Relaxed surfaces of SrInSn4 (Immm)

Miller indices refer to the conventional cell with roughly a = 4.6 Å, b = 7.0 Å, c = 10.8 Å. A slab's termination, or an adsorbate's site, needn't be the most stable one. Unless it was free, the lattice is the bulk crystal's, which may come from another functional.

A (103) slab (5 In, 20 Sn and 5 Sr atoms), relaxed in r2SCAN:
30
Lattice="7.1717 0 0 -3.5858 8.718 0 0 0 26.7293" pbc="T T F"
In 3.586 6.855 7.621
Sn 1.514 1.048 7.804
Sn 5.657 1.048 7.804
Sn 2.124 3.987 7.829
Sn 5.048 3.987 7.829
Sr 0 6.865 7.837
In 0 2.221 10.329
Sn -2.131 7.995 10.43
Sn 2.131 7.995 10.43
Sn -1.489 5.076 10.54
Sn 1.489 5.076 10.54
Sr 3.586 2.158 10.736
Sn -1.454 8.452 13.256
Sn 1.454 8.452 13.256
In 0 5.541 13.365
Sr 3.586 5.541 13.365
Sn 1.454 2.63 13.474
Sn 5.718 2.63 13.474
Sr 0 0.206 15.994
Sn -1.489 6.006 16.19
Sn 1.489 6.006 16.19
Sn 2.131 3.086 16.299
Sn 5.04 3.086 16.299
In 3.586 0.143 16.401
Sn 2.071 1.315 18.926
Sn 5.1 1.315 18.926
Sr 0 4.217 18.893
Sn -2.124 7.095 18.9
Sn 2.124 7.095 18.9
In 3.586 4.227 19.109

A (110) slab (8 In, 32 Sn and 8 Sr atoms), relaxed in r2SCAN:
48
Lattice="6.8866 0 0 3.2962 13.373 0 0 0 30.7722" pbc="T T F"
In 6.18 8.55 7.731
Sn 6.362 11.962 8.745
Sn 2.121 3.24 8.794
Sn 5.12 5.753 8.844
Sn 3.851 10.037 8.907
Sr 1.738 6.679 9.608
Sr 6.884 0.169 9.792
Sn 8.016 10.047 10.217
Sn 3.537 1.132 10.251
Sn 6.621 3.754 10.411
Sn 5.2 8.043 10.744
In 3.693 4.196 11.243
In 5.214 11.056 11.563
Sn 9.074 11.622 12.538
Sn 1.911 0.839 12.671
Sn 7.452 5.247 12.811
Sn 3.244 7.138 12.764
Sr 5.39 1.856 13.346
Sr 7.051 8.694 13.612
Sn 3.706 9.719 14.202
Sn 6.682 12.173 14.226
Sn 2.151 3.293 14.306
Sn 4.869 5.257 14.288
In 3.7 12.841 15.146
In 1.97 6.293 15.626
Sn 4.391 0.503 16.484
Sn 7.109 2.467 16.466
Sn 5.875 6.96 16.547
Sn 8.851 9.414 16.571
Sr 5.505 10.439 17.16
Sr 3.87 3.904 17.426
Sn 1.809 0.513 17.961
Sn 9.313 11.995 18.008
Sn 7.349 4.921 18.101
Sn 3.483 7.511 18.234
In 7.342 8.077 19.209
In 5.568 1.564 19.529
Sn 7.357 11.09 20.028
Sn 2.639 2.006 20.361
Sn 5.724 4.628 20.521
Sn 4.541 9.086 20.555
Sr 2.376 5.591 20.98
Sr 3.932 12.454 21.165
Sn 4.14 0.008 21.929
Sn 8.705 9.096 21.865
Sn 7.14 2.52 21.979
Sn 6.195 7.171 22.027
In 6.376 10.583 23.041

A (001) slab (8 In, 32 Sn and 8 Sr atoms), relaxed in r2SCAN:
48
Lattice="7.1717 0 0 0 9.1034 0 0 0 37.0841" pbc="T T F"
In 3.586 0 7.805
Sr 0 0 8.205
Sn 2.147 2.209 9.589
Sn 5.025 2.209 9.589
Sn 2.147 6.895 9.589
Sn 5.025 6.895 9.589
Sn 1.482 4.552 11.181
Sn 5.69 4.552 11.181
Sn 1.5 0 11.466
Sn 5.672 0 11.466
In 0 2.388 13.115
Sr 3.586 2.376 13.107
In 0 6.715 13.115
Sr 3.586 6.727 13.107
Sn 1.49 0 14.807
Sn 5.682 0 14.807
Sn 1.486 4.552 14.974
Sn 5.685 4.552 14.974
Sn 2.112 2.218 16.699
Sn 5.06 2.218 16.699
Sn 2.112 6.886 16.699
Sn 5.06 6.886 16.699
Sr 0 4.552 18.467
In 3.586 4.552 18.509
Sr 0 0 18.617
In 3.586 0 18.575
Sn 2.112 2.334 20.385
Sn 5.06 2.334 20.385
Sn 2.112 6.77 20.385
Sn 5.06 6.77 20.385
Sn 1.486 0 22.111
Sn 5.685 0 22.111
Sn 1.49 4.552 22.277
Sn 5.682 4.552 22.277
In 0 2.163 23.969
Sr 3.586 2.175 23.978
In 0 6.94 23.969
Sr 3.586 6.928 23.978
Sn 1.5 4.552 25.618
Sn 5.672 4.552 25.618
Sn 1.482 0 25.903
Sn 5.69 0 25.903
Sn 2.147 2.343 27.495
Sn 5.025 2.343 27.495
Sn 2.147 6.761 27.495
Sn 5.025 6.761 27.495
Sr 0 4.552 28.879
In 3.586 4.552 29.279

A (100) slab (5 In, 20 Sn and 5 Sr atoms), relaxed in r2SCAN:
30
Lattice="7.1717 0 0 0 10.842 0 0 0 24.5034" pbc="T T F"
In 3.586 0 7.828
Sn 1.489 3.852 7.752
Sn 5.683 3.852 7.752
Sn 1.489 6.99 7.752
Sn 5.683 6.99 7.752
Sr 0 0 7.915
Sn 2.127 1.888 9.896
Sn 5.045 1.888 9.896
In 0 5.421 9.948
Sn 2.127 8.954 9.896
Sn 5.045 8.954 9.896
Sr 3.586 5.421 10.178
Sr 0 0 12.252
In 3.586 0 12.252
Sn 1.46 3.559 12.252
Sn 5.712 3.559 12.252
Sn 1.46 7.283 12.252
Sn 5.712 7.283 12.252
Sr 3.586 5.421 14.326
Sn 2.127 1.888 14.607
Sn 5.045 1.888 14.607
In 0 5.421 14.556
Sn 2.127 8.954 14.607
Sn 5.045 8.954 14.607
Sr 0 0 16.588
In 3.586 0 16.676
Sn 1.489 3.852 16.751
Sn 5.683 3.852 16.751
Sn 1.489 6.99 16.751
Sn 5.683 6.99 16.751
